Relaxed structures: R-3 NaBiO3(0001) on P-31m BaSb2O6(11-20)

2 cells of NaBiO3(0001) on 1 of BaSb2O6(11-20), with [1-210] along [0001]; the film is strained by +3.2% and −4.8% in the plane and +0.8% along its normal. The learned potential PET-MAD placed the film on the substrate, for up to three pairs of terminations. DFT then relaxed up to 6 Å on each side of the interface, with the rest of the substrate held and the rest of the film rigid, and the same atoms of each slab alone.

The interface (7 Ba, 16 Bi, 16 Na, 90 O and 14 Sb atoms), relaxed in r2SCAN+rVV10:
143
Lattice="5.7583 0 0 0 9.2031 0 0 0 53.76" pbc="T T F"
O 3.975 1.765 7.365
O 3.968 7.436 7.362
O 4.524 4.601 8.182
Ba 5.619 9.2 8.39
Sb 3.295 3.063 8.491
Sb 3.294 6.137 8.491
O 2.006 4.6 8.563
O 1.864 1.932 9.429
O 1.864 7.271 9.428
O 4.148 2.797 10.238
O 4.148 6.406 10.235
O 3.994 0 10.484
Ba 0.183 4.601 10.91
Sb 2.878 1.539 11.12
Sb 2.878 7.663 11.119
O 1.72 -0.001 11.657
O 1.754 2.828 12.143
O 1.754 6.376 12.143
O 4 1.768 12.764
O 4 7.435 12.764
O 4 4.602 13.17
Ba 0 0 13.784
Sb 2.879 3.068 13.784
Sb 2.879 6.135 13.784
O 1.758 4.602 14.399
O 1.758 1.768 14.806
O 1.758 7.435 14.806
O 4 2.833 15.42
O 4 6.37 15.42
O 4 0 15.826
Sb 2.879 1.534 16.441
Ba 0 4.602 16.441
Sb 2.879 7.669 16.441
O 1.758 0 17.056
O 1.758 2.833 17.462
O 1.758 6.37 17.462
O 4 1.768 18.077
O 4 7.435 18.077
O 4 4.602 18.483
Ba 0 0 19.098
Sb 2.879 3.068 19.098
Sb 2.879 6.135 19.098
O 1.758 4.602 19.713
O 1.836 1.69 20.093
O 1.842 7.511 20.098
O 4.026 2.823 20.721
O 4.035 6.38 20.724
O 4.118 9.2 21.288
Sb 2.924 1.527 21.752
Sb 2.928 7.664 21.764
Ba 5.606 4.596 21.909
O 1.827 9.198 22.421
O 1.7 2.845 22.604
O 1.734 6.303 22.585
O 3.978 1.997 23.416
O 3.949 7.247 23.46
Sb 2.532 3.061 24.363
O 3.813 4.61 24.365
Sb 2.507 6.142 24.377
Ba 5.676 0.052 24.525
O 1.281 4.585 24.677
O 1.833 1.659 25.325
O 1.69 7.535 25.254
Na 5.412 4.477 26.392
Na 2.521 9.056 26.726
O 3.763 7.238 27.331
O 0.323 9.114 27.331
O 3.788 1.557 27.416
O 3.28 4.447 27.361
O 0.862 6.011 27.511
O 0.696 2.87 27.595
Bi 2.582 2.86 28.518
Bi 5.521 7.448 28.481
Bi 5.468 1.435 28.726
Bi 2.646 6.005 28.672
O 1.527 7.436 29.709
O 1.561 1.507 29.769
O 4.275 2.722 29.847
O 1.994 4.405 29.847
O 4.446 6.183 29.782
O 4.811 8.963 29.785
Na 5.557 4.42 30.802
Na 2.711 9.04 30.846
Na 2.65 2.985 31.701
Na 5.521 7.583 31.684
O 1.013 0.048 32.697
O 3.731 1.209 32.696
O 0.525 3.062 32.703
O 3.892 4.649 32.697
O 0.852 5.811 32.696
O 3.405 7.664 32.703
Bi 5.57 1.393 33.718
Bi 2.691 5.995 33.718
Bi 5.58 4.551 34.071
Bi 2.701 9.153 34.071
O 4.541 0.135 35.093
O 1.501 1.298 35.092
O 4.866 2.881 35.086
O 1.662 4.737 35.093
O 4.38 5.9 35.092
O 1.987 7.483 35.086
Na 2.731 2.958 36.107
Na 5.61 7.559 36.107
Na 5.541 1.453 36.937
Na 2.662 6.054 36.937
O 3.405 1.529 37.957
O 1.013 3.115 37.951
O 3.731 4.277 37.951
O 0.525 6.13 37.957
O 3.892 7.717 37.951
O 0.852 8.878 37.951
Bi 5.57 4.461 38.973
Bi 2.691 9.062 38.973
Bi 2.701 3.017 39.326
Bi 5.58 7.619 39.326
O 1.987 1.348 40.341
O 4.541 3.203 40.347
O 1.501 4.366 40.346
O 4.866 5.949 40.341
O 1.662 7.804 40.347
O 4.38 8.967 40.346
Na 5.61 1.424 41.361
Na 2.731 6.026 41.361
Na 5.546 4.562 42.206
Na 2.667 9.164 42.206
O 0.53 0.006 43.238
O 3.41 4.608 43.238
O 3.876 1.627 43.261
O 0.9 2.829 43.253
O 0.997 6.229 43.261
O 3.779 7.431 43.253
Bi 2.717 2.979 44.362
Bi 5.596 7.58 44.362
Bi 5.602 1.536 44.531
Bi 2.723 6.138 44.531
O 1.637 1.679 45.627
O 4.452 2.868 45.632
O 2.033 4.518 45.635
O 4.516 6.281 45.627
O 1.573 7.47 45.632
O 4.912 9.12 45.635
Na 5.691 4.564 46.403
Na 2.812 9.166 46.403

The strained slab of R-3 NaBiO3(0001) alone (16 Bi, 16 Na and 48 O atoms), relaxed in r2SCAN+rVV10:
80
Lattice="5.7583 0 0 0 9.2031 0 0 0 33.6" pbc="T T F"
Na 5.426 4.439 6.922
Na 2.548 9.028 6.923
O 3.778 1.524 7.688
O 0.832 2.714 7.693
O 3.321 4.473 7.684
O 0.909 6.133 7.684
O 3.722 7.308 7.689
O 0.442 9.079 7.683
Bi 2.629 2.857 8.785
Bi 5.516 7.459 8.785
Bi 5.513 1.415 8.956
Bi 2.642 6.016 8.956
O 1.571 1.562 10.063
O 4.36 2.759 10.058
O 1.944 4.392 10.078
O 4.46 6.16 10.06
O 1.49 7.365 10.055
O 4.823 8.991 10.078
Na 5.572 4.429 11.108
Na 2.693 9.037 11.108
Na 2.632 2.984 11.968
Na 5.51 7.584 11.968
O 0.999 0.05 12.973
O 3.716 1.211 12.972
O 0.511 3.064 12.979
O 3.878 4.651 12.973
O 0.837 5.812 12.972
O 3.39 7.666 12.979
Bi 5.556 1.395 13.994
Bi 2.677 5.996 13.994
Bi 5.566 4.553 14.347
Bi 2.686 9.155 14.347
O 4.526 0.137 15.368
O 1.486 1.3 15.367
O 4.852 2.883 15.362
O 1.647 4.739 15.368
O 4.365 5.901 15.367
O 1.973 7.485 15.362
Na 2.716 2.96 16.383
Na 5.595 7.561 16.383
Na 5.526 1.454 17.213
Na 2.647 6.056 17.213
O 3.39 1.53 18.233
O 0.999 3.117 18.227
O 3.716 4.278 18.226
O 0.511 6.132 18.233
O 3.878 7.719 18.227
O 0.837 8.88 18.226
Bi 5.556 4.463 19.248
Bi 2.677 9.064 19.248
Bi 2.686 3.019 19.601
Bi 5.566 7.621 19.601
O 1.973 1.349 20.616
O 4.526 3.205 20.623
O 1.486 4.368 20.621
O 4.852 5.951 20.616
O 1.647 7.806 20.623
O 4.365 8.969 20.621
Na 5.595 1.426 21.637
Na 2.716 6.027 21.637
Na 5.531 4.564 22.481
Na 2.652 9.165 22.481
O 0.516 0.008 23.514
O 3.861 1.629 23.537
O 0.886 2.831 23.529
O 3.395 4.609 23.514
O 0.982 6.231 23.537
O 3.765 7.432 23.529
Bi 2.703 2.981 24.638
Bi 5.582 7.582 24.638
Bi 5.587 1.538 24.806
Bi 2.708 6.14 24.806
O 1.623 1.681 25.903
O 4.438 2.87 25.908
O 2.019 4.52 25.911
O 4.502 6.282 25.903
O 1.559 7.471 25.908
O 4.898 9.121 25.911
Na 5.676 4.566 26.678
Na 2.797 9.167 26.678
